Relaxed structures: Fm-3m Pt(111) on P63mc InN(0001)A

7 cells of Pt(111) on 4 of InN(0001)A, with [12-3] along [11-20]; the film is strained by −3.8% and −3.8% in the plane and +5.2% along its normal. The learned potential PET-MAD placed the film on the substrate, for up to three pairs of terminations. DFT then relaxed up to 6 Å on each side of the interface, with the rest of the substrate held and the rest of the film rigid, and the same atoms of each slab alone.

The strained slab of Fm-3m Pt(111) alone (Pt42), relaxed in r2SCAN+rVV10:
42
Lattice="7.0808 0 0 -3.5404 6.1322 0 0 0 25.6" pbc="T T F"
Pt 1.902 0.316 6.823
Pt 4.431 1.192 6.823
Pt -0.121 2.067 6.823
Pt 2.407 2.944 6.823
Pt -2.145 3.82 6.823
Pt 0.384 4.696 6.823
Pt 2.913 5.572 6.823
Pt 6.432 0.8 9.239
Pt 1.88 1.676 9.239
Pt 4.409 2.552 9.239
Pt -0.143 3.428 9.239
Pt 2.386 4.304 9.239
Pt -2.166 5.181 9.239
Pt 0.363 6.056 9.239
Pt 1.545 0.369 11.625
Pt 4.074 1.246 11.625
Pt -0.478 2.122 11.625
Pt 2.051 2.998 11.625
Pt 4.58 3.874 11.625
Pt 0.028 4.75 11.625
Pt 2.557 5.626 11.625
Pt 6.147 0.845 14.018
Pt 1.595 1.721 14.018
Pt 4.124 2.597 14.018
Pt -0.428 3.473 14.018
Pt 2.101 4.349 14.018
Pt -2.451 5.226 14.018
Pt 0.078 6.101 14.018
Pt 0.582 0.547 16.395
Pt 3.111 1.423 16.395
Pt 5.64 2.299 16.395
Pt 1.088 3.176 16.395
Pt 3.616 4.051 16.395
Pt -0.935 4.928 16.395
Pt 1.593 5.803 16.395
Pt 2.095 0.256 18.821
Pt 4.624 1.132 18.821
Pt 0.072 2.008 18.821
Pt 2.601 2.884 18.821
Pt -1.951 3.76 18.821
Pt 0.578 4.636 18.821
Pt 3.107 5.512 18.821

The interface (In32N32Pt42), relaxed in r2SCAN+rVV10:
106
Lattice="7.0808 0 0 -3.5404 6.1322 0 0 0 50.4" pbc="T T F"
In 5.3 1.017 6.724
N 5.31 1.019 8.915
N 1.77 1.018 9.13
N -0.001 4.084 9.124
N 3.542 4.084 9.13
In -1.77 5.106 9.537
In 0.01 2.048 9.592
In 3.529 2.047 9.596
In 1.77 5.094 9.594
N -0.009 2.038 11.793
N 3.55 2.038 11.796
N -1.771 5.11 11.779
N 1.77 5.12 11.795
In 1.77 1.017 12.412
In 5.311 1.021 12.444
In -0.004 4.089 12.413
In 3.545 4.089 12.412
N 1.77 1.022 14.601
N 5.311 1.022 14.601
N 0 4.088 14.601
N 3.54 4.088 14.601
In 0 2.044 15.295
In 3.54 2.044 15.295
In -1.77 5.11 15.295
In 1.77 5.11 15.295
N 0 2.044 17.463
N 3.54 2.044 17.463
N -1.77 5.11 17.463
N 1.77 5.11 17.463
In 1.77 1.022 18.157
In 5.311 1.022 18.157
In 0 4.088 18.157
In 3.54 4.088 18.157
N 1.77 1.022 20.324
N 5.311 1.022 20.324
N 0 4.088 20.324
N 3.54 4.088 20.324
In 0 2.044 21.018
In 3.54 2.044 21.018
In -1.77 5.11 21.018
In 1.77 5.11 21.018
N 0 2.044 23.186
N 3.54 2.044 23.186
N -1.77 5.11 23.186
N 1.77 5.11 23.186
In 1.77 1.022 23.88
In 5.311 1.022 23.88
In 0 4.088 23.88
In 3.54 4.088 23.88
N 5.314 1.022 26.035
N 1.704 1.068 26.062
N 3.539 4.003 26.062
N 0.08 4.124 26.062
In -1.766 5.109 26.551
In 3.54 1.943 26.781
In -0.081 2.097 26.782
In 1.863 5.157 26.78
N -1.76 5.108 28.652
N 3.393 1.827 28.965
N -0.097 2.287 28.965
N 2.046 5.081 28.962
In 1.486 0.949 29.359
In 3.758 3.867 29.359
In 0.096 4.378 29.358
Pt 3.814 1.341 31.029
Pt -0.733 2.161 31.024
Pt 2.252 5.69 31.027
Pt 1.256 0.438 31.936
Pt 1.779 3.066 31.936
Pt 4.314 3.921 31.938
Pt -0.23 4.827 31.938
Pt 5.328 1.02 33.275
Pt 2.841 0.174 34.191
Pt 0.725 1.882 34.197
Pt 3.337 2.734 34.201
Pt -1.244 3.598 34.191
Pt 1.296 4.572 34.198
Pt 3.763 5.42 34.194
Pt -0.244 0.72 36.483
Pt 2.303 1.593 36.547
Pt 4.841 2.453 36.479
Pt 0.28 3.347 36.546
Pt 2.808 4.222 36.548
Pt -1.742 5.098 36.543
Pt 0.798 5.991 36.48
Pt 1.301 0.417 38.89
Pt 3.83 1.293 38.89
Pt -0.722 2.169 38.89
Pt 1.807 3.045 38.89
Pt 4.336 3.921 38.89
Pt -0.216 4.797 38.89
Pt 2.313 5.673 38.89
Pt 2.817 0.119 41.267
Pt 5.346 0.995 41.267
Pt 0.794 1.871 41.267
Pt 3.323 2.747 41.267
Pt -1.229 3.623 41.267
Pt 1.299 4.5 41.267
Pt 3.828 5.375 41.267
Pt -0.222 0.704 43.693
Pt 2.307 1.58 43.693
Pt 4.836 2.456 43.693
Pt 0.284 3.332 43.693
Pt 2.813 4.208 43.693
Pt -1.739 5.084 43.693
Pt 0.789 5.96 43.693
